Relaxed structures: P63mc CuI(10-10) on Fm-3m SrSe(100)

2 cells of CuI(10-10) on 3 of SrSe(100), with [1-210] along [011]; the film is strained by +4.9% and −4.8% in the plane and −0.4% along its normal. The learned potential PET-MAD placed the film on the substrate, for up to three pairs of terminations. DFT then relaxed up to 6 Å on each side of the interface, with the rest of the substrate held and the rest of the film rigid, and the same atoms of each slab alone.

The interface (20 Cu, 20 I, 18 Se and 18 Sr atoms), relaxed in r2SCAN+rVV10:
76
Lattice="4.4203 0 0 0 13.2608 0 0 0 48" pbc="T T F"
Se 0.001 0.004 6.776
Se 0.001 4.425 6.776
Se 0.001 8.845 6.776
Sr 2.212 2.214 6.858
Sr 2.212 6.634 6.858
Sr 2.212 11.054 6.858
Sr 0.005 0.005 9.895
Se 2.211 2.214 9.921
Sr 0.005 4.425 9.895
Se 2.211 6.634 9.921
Sr 0.005 8.845 9.895
Se 2.211 11.054 9.921
Se 0 0 13.031
Sr 2.21 2.21 13.031
Se 0 4.42 13.031
Sr 2.21 6.63 13.031
Se 0 8.841 13.031
Sr 2.21 11.051 13.031
Sr 0 0 16.157
Se 2.21 2.21 16.157
Sr 0 4.42 16.157
Se 2.21 6.63 16.157
Sr 0 8.841 16.157
Se 2.21 11.051 16.157
Se 4.412 13.239 19.234
Sr 2.211 2.231 19.253
Se 0.007 4.434 19.282
Sr 2.216 6.605 19.278
Se 4.416 8.839 19.347
Sr 2.196 11.051 19.274
Sr 4.393 0.103 22.301
Se 2.224 2.225 22.277
Se 2.259 6.56 22.363
Se 2.158 11.062 22.431
Sr 0.027 4.318 22.477
Sr 4.412 8.817 22.497
Cu 1.713 11.719 24.615
Cu 2.382 6.031 24.666
I 0.413 0.547 25.494
I 0.246 7.413 25.519
I 2.683 4.075 26.323
Cu 2.579 1.496 26.508
I 2.813 10.635 26.603
Cu 2.42 8.123 26.692
Cu 2.582 4.754 28.848
I 2.585 0.822 29.008
Cu 2.561 11.515 29.001
I 2.57 7.332 29.11
I 0.37 4.106 30.126
I 0.37 10.736 30.126
Cu 0.37 1.533 30.16
Cu 0.37 8.164 30.16
I 0.37 0.791 32.643
Cu 0.368 4.85 32.608
I 0.37 7.422 32.643
Cu 0.368 11.48 32.608
Cu 2.58 1.533 33.798
I 2.58 4.106 33.765
Cu 2.58 8.164 33.798
I 2.58 10.736 33.765
Cu 2.579 4.85 36.247
Cu 2.579 11.48 36.247
I 2.58 0.791 36.281
I 2.58 7.422 36.281
I 0.368 4.09 37.383
I 0.368 10.721 37.383
Cu 0.371 1.513 37.512
Cu 0.371 8.143 37.512
I 0.38 0.633 39.93
Cu 0.372 4.556 39.937
I 0.38 7.263 39.93
Cu 0.372 11.186 39.937
Cu 2.594 1.889 40.09
Cu 2.594 8.52 40.09
I 2.582 4.109 41.221
I 2.582 10.74 41.221

The strained slab of P63mc CuI(10-10) alone (20 Cu and 20 I atoms), relaxed in r2SCAN+rVV10:
40
Lattice="4.4203 0 0 0 13.2608 0 0 0 30.24" pbc="T T F"
I 0.095 0.574 7.133
I 0.663 7.198 7.128
Cu 2.279 0.908 8.432
I 2.087 3.751 8.374
Cu 4.177 5.189 8.379
Cu 2.9 7.537 8.426
I 3.087 10.383 8.37
Cu 1.008 11.82 8.366
Cu 2.715 4.786 10.615
Cu 2.478 11.412 10.615
I 2.577 0.711 10.984
I 2.596 7.345 10.976
I 0.377 4.1 12.018
I 0.377 10.73 12.018
Cu 0.377 1.527 12.052
Cu 0.377 8.158 12.052
I 0.377 0.785 14.534
Cu 0.375 4.844 14.5
I 0.377 7.415 14.534
Cu 0.375 11.474 14.5
Cu 2.587 1.527 15.69
I 2.587 4.1 15.656
Cu 2.587 8.158 15.69
I 2.587 10.73 15.656
Cu 2.586 4.844 18.139
Cu 2.586 11.474 18.139
I 2.587 0.785 18.173
I 2.587 7.415 18.173
I 0.375 4.084 19.275
I 0.375 10.714 19.275
Cu 0.378 1.507 19.404
Cu 0.378 8.137 19.404
I 0.387 0.626 21.822
Cu 0.379 4.549 21.829
I 0.387 7.257 21.822
Cu 0.379 11.18 21.829
Cu 2.601 1.883 21.982
Cu 2.601 8.514 21.982
I 2.589 4.103 23.112
I 2.589 10.733 23.112
